Relaxed structures from a DFT study of HBr adsorbed on bare TiN(100)

They can include metastable forms and reference structures, such as a clean host or a free molecule. Learned potentials proposed many of the starting structures, and made any amorphous part.

A slab (BrHN52Ti52), relaxed in vdW-DF2 with the first 52 atoms held:
106
Lattice="11.0371 0 0 0 11.0371 0 0 0 23.5704" pbc="T T F"
N 0 0 5.124
Ti 2.122 0.424 5.124
N 4.245 0.849 5.124
Ti 6.367 1.274 5.124
N 8.491 1.698 5.124
Ti 10.613 2.122 5.124
N 1.698 2.547 5.124
Ti 3.821 2.972 5.124
N 5.943 3.396 5.124
Ti 8.065 3.821 5.124
N 10.188 4.245 5.124
Ti 1.274 4.67 5.124
N 3.396 5.094 5.124
Ti 5.519 5.519 5.124
N 7.641 5.943 5.124
Ti 9.763 6.367 5.124
N 0.849 6.792 5.124
Ti 2.972 7.217 5.124
N 5.094 7.641 5.124
Ti 7.217 8.065 5.124
N 9.339 8.491 5.124
Ti 0.424 8.915 5.124
N 2.547 9.339 5.124
Ti 4.67 9.763 5.124
N 6.792 10.188 5.124
Ti 8.915 10.613 5.124
Ti 0 0 7.288
N 2.122 0.424 7.288
Ti 4.245 0.849 7.288
N 6.367 1.274 7.288
Ti 8.491 1.698 7.288
N 10.613 2.122 7.288
Ti 1.698 2.547 7.288
N 3.821 2.972 7.288
Ti 5.943 3.396 7.288
N 8.065 3.821 7.288
Ti 10.188 4.245 7.288
N 1.274 4.67 7.288
Ti 3.396 5.094 7.288
N 5.519 5.519 7.288
Ti 7.641 5.943 7.288
N 9.763 6.367 7.288
Ti 0.849 6.792 7.288
N 2.972 7.217 7.288
Ti 5.094 7.641 7.288
N 7.217 8.065 7.288
Ti 9.339 8.491 7.288
N 0.424 8.915 7.288
Ti 2.547 9.339 7.288
N 4.67 9.763 7.288
Ti 6.792 10.188 7.288
N 8.915 10.613 7.288
Ti 6.368 1.274 9.449
Ti 10.613 2.122 9.45
Ti 3.821 2.971 9.449
Ti 8.065 3.821 9.449
Ti 1.273 4.67 9.449
Ti 5.518 5.518 9.449
Ti 4.669 9.764 9.45
N 0 0 9.479
Ti 2.122 0.424 9.45
N 4.245 0.849 9.48
N 8.49 1.698 9.48
N 1.698 2.547 9.48
N 5.943 3.396 9.48
N 10.188 4.245 9.48
N 3.396 5.094 9.48
N 7.641 5.943 9.48
Ti 9.764 6.369 9.45
N 0.849 6.792 9.479
Ti 2.971 7.217 9.45
N 5.094 7.641 9.481
Ti 7.217 8.066 9.45
N 9.339 8.49 9.479
Ti 0.424 8.915 9.453
N 2.547 9.339 9.479
N 6.792 10.188 9.48
Ti 8.915 10.612 9.451
Ti 0 0.005 11.517
Ti 4.244 0.85 11.516
Ti 8.489 1.698 11.516
Ti 1.698 2.548 11.516
Ti 5.943 3.396 11.516
Ti 10.188 4.244 11.516
Ti 3.397 5.095 11.516
Ti 7.642 5.942 11.516
Ti 0.849 6.787 11.516
Ti 5.095 7.641 11.516
Ti 9.334 8.49 11.517
Ti 2.552 9.339 11.516
Ti 6.791 10.189 11.516
N 8.914 10.613 11.649
N 2.123 0.425 11.651
N 6.367 1.274 11.653
N 10.612 2.123 11.653
N 3.821 2.972 11.653
N 8.065 3.82 11.653
N 1.274 4.669 11.653
N 5.519 5.518 11.653
N 9.764 6.367 11.651
N 2.972 7.216 11.652
N 7.216 8.065 11.653
N 0.425 8.914 11.652
N 4.67 9.764 11.653
Br 0.24 9.035 14.833
H 0.116 9.117 16.274

A slab (BrHN52Ti52), relaxed in rev-vdW-DF2 with the first 52 atoms held:
106
Lattice="10.7851 0 0 0 10.7851 0 0 0 23.0322" pbc="T T F"
N 0 0 5.007
Ti 2.074 0.415 5.007
N 4.148 0.829 5.007
Ti 6.222 1.245 5.007
N 8.297 1.659 5.007
Ti 10.37 2.074 5.007
N 1.659 2.489 5.007
Ti 3.733 2.904 5.007
N 5.807 3.319 5.007
Ti 7.881 3.733 5.007
N 9.955 4.148 5.007
Ti 1.245 4.563 5.007
N 3.319 4.978 5.007
Ti 5.393 5.393 5.007
N 7.466 5.807 5.007
Ti 9.54 6.222 5.007
N 0.829 6.637 5.007
Ti 2.904 7.052 5.007
N 4.978 7.466 5.007
Ti 7.052 7.881 5.007
N 9.126 8.297 5.007
Ti 0.415 8.711 5.007
N 2.489 9.126 5.007
Ti 4.563 9.54 5.007
N 6.637 9.955 5.007
Ti 8.711 10.37 5.007
Ti 0 0 7.122
N 2.074 0.415 7.122
Ti 4.148 0.829 7.122
N 6.222 1.245 7.122
Ti 8.297 1.659 7.122
N 10.37 2.074 7.122
Ti 1.659 2.489 7.122
N 3.733 2.904 7.122
Ti 5.807 3.319 7.122
N 7.881 3.733 7.122
Ti 9.955 4.148 7.122
N 1.245 4.563 7.122
Ti 3.319 4.978 7.122
N 5.393 5.393 7.122
Ti 7.466 5.807 7.122
N 9.54 6.222 7.122
Ti 0.829 6.637 7.122
N 2.904 7.052 7.122
Ti 4.978 7.466 7.122
N 7.052 7.881 7.122
Ti 9.126 8.297 7.122
N 0.415 8.711 7.122
Ti 2.489 9.126 7.122
N 4.563 9.54 7.122
Ti 6.637 9.955 7.122
N 8.711 10.37 7.122
Ti 2.08 0.409 9.228
Ti 6.226 1.222 9.232
Ti 10.37 2.079 9.232
Ti 3.733 2.904 9.235
Ti 7.881 3.73 9.232
Ti 1.239 4.593 9.237
Ti 5.386 5.397 9.228
Ti 9.57 6.227 9.238
N 0.829 6.638 9.246
Ti 2.873 7.048 9.237
Ti 7.054 7.905 9.23
Ti 0.415 8.681 9.234
Ti 4.586 9.544 9.233
Ti 8.69 10.366 9.233
N 4.149 0.829 9.256
N 8.298 1.658 9.256
N 1.659 2.493 9.254
N 5.807 3.317 9.253
N 9.955 4.149 9.257
N 3.317 4.979 9.257
N 7.47 5.813 9.255
N 4.973 7.467 9.257
N 9.126 8.296 9.261
N 2.492 9.125 9.258
N 6.638 9.954 9.278
N 10.783 10.779 9.255
Ti 0.005 0.004 11.24
Ti 1.659 2.483 11.244
Ti 5.807 3.325 11.244
Ti 7.463 5.805 11.24
Ti 4.151 0.826 11.254
N 6.218 1.26 11.347
Ti 8.295 1.653 11.254
Ti 9.955 4.151 11.256
Ti 3.316 4.981 11.255
Ti 4.984 7.471 11.251
Ti 9.124 8.298 11.263
Ti 2.484 9.122 11.252
N 4.549 9.536 11.348
N 8.726 10.375 11.35
N 2.075 0.412 11.389
N 10.372 2.074 11.39
N 3.733 2.904 11.389
N 7.879 3.733 11.389
N 1.247 4.551 11.37
N 5.391 5.394 11.389
N 9.529 6.218 11.371
N 2.913 7.055 11.369
N 7.057 7.868 11.351
N 0.411 8.722 11.37
Ti 6.637 9.952 11.448
Ti 0.827 6.639 11.459
H 0.833 6.629 13.22
Br 6.628 9.973 13.971

A slab (BrHN52Ti52), relaxed in vdW-DF2 with the first 52 atoms held:
106
Lattice="11.0371 0 0 0 11.0371 0 0 0 23.5704" pbc="T T F"
N 0 0 5.124
Ti 2.122 0.424 5.124
N 4.245 0.849 5.124
Ti 6.367 1.274 5.124
N 8.491 1.698 5.124
Ti 10.613 2.122 5.124
N 1.698 2.547 5.124
Ti 3.821 2.972 5.124
N 5.943 3.396 5.124
Ti 8.065 3.821 5.124
N 10.188 4.245 5.124
Ti 1.274 4.67 5.124
N 3.396 5.094 5.124
Ti 5.519 5.519 5.124
N 7.641 5.943 5.124
Ti 9.763 6.367 5.124
N 0.849 6.792 5.124
Ti 2.972 7.217 5.124
N 5.094 7.641 5.124
Ti 7.217 8.065 5.124
N 9.339 8.491 5.124
Ti 0.424 8.915 5.124
N 2.547 9.339 5.124
Ti 4.67 9.763 5.124
N 6.792 10.188 5.124
Ti 8.915 10.613 5.124
Ti 0 0 7.288
N 2.122 0.424 7.288
Ti 4.245 0.849 7.288
N 6.367 1.274 7.288
Ti 8.491 1.698 7.288
N 10.613 2.122 7.288
Ti 1.698 2.547 7.288
N 3.821 2.972 7.288
Ti 5.943 3.396 7.288
N 8.065 3.821 7.288
Ti 10.188 4.245 7.288
N 1.274 4.67 7.288
Ti 3.396 5.094 7.288
N 5.519 5.519 7.288
Ti 7.641 5.943 7.288
N 9.763 6.367 7.288
Ti 0.849 6.792 7.288
N 2.972 7.217 7.288
Ti 5.094 7.641 7.288
N 7.217 8.065 7.288
Ti 9.339 8.491 7.288
N 0.424 8.915 7.288
Ti 2.547 9.339 7.288
N 4.67 9.763 7.288
Ti 6.792 10.188 7.288
N 8.915 10.613 7.288
Ti 2.13 0.415 9.445
Ti 10.613 2.129 9.45
Ti 8.065 3.815 9.449
Ti 5.51 5.526 9.445
N 4.245 0.848 9.481
Ti 6.373 1.241 9.456
N 8.492 1.698 9.481
N 1.698 2.551 9.482
Ti 3.82 2.972 9.453
N 5.943 3.395 9.481
N 10.187 4.246 9.483
Ti 1.267 4.711 9.458
N 3.394 5.096 9.483
N 7.645 5.949 9.484
Ti 9.804 6.374 9.459
N 0.848 6.793 9.456
Ti 2.928 7.211 9.458
N 5.089 7.641 9.484
Ti 7.22 8.098 9.453
N 9.34 8.489 9.485
Ti 0.424 8.873 9.454
N 2.55 9.338 9.485
Ti 4.703 9.767 9.456
N 6.793 10.186 9.497
Ti 8.884 10.607 9.457
N 11.036 11.031 9.484
Ti 0.006 0.007 11.506
Ti 4.248 0.846 11.521
Ti 8.49 1.692 11.521
Ti 1.7 2.538 11.511
Ti 5.942 3.406 11.511
Ti 10.188 4.247 11.522
Ti 3.393 5.098 11.522
Ti 7.635 5.938 11.506
Ti 5.103 7.646 11.516
Ti 9.338 8.491 11.528
Ti 2.539 9.335 11.518
N 2.123 0.423 11.644
N 6.364 1.288 11.604
N 10.616 2.122 11.644
N 3.82 2.972 11.644
N 8.063 3.822 11.644
N 1.275 4.663 11.628
N 5.518 5.52 11.644
N 9.757 6.363 11.629
N 2.974 7.22 11.628
N 7.221 8.052 11.609
N 0.422 8.92 11.629
N 4.658 9.759 11.606
N 8.93 10.618 11.607
Ti 0.845 6.795 11.797
Ti 6.793 10.183 11.765
H 0.849 6.786 13.549
Br 6.787 10.202 14.327
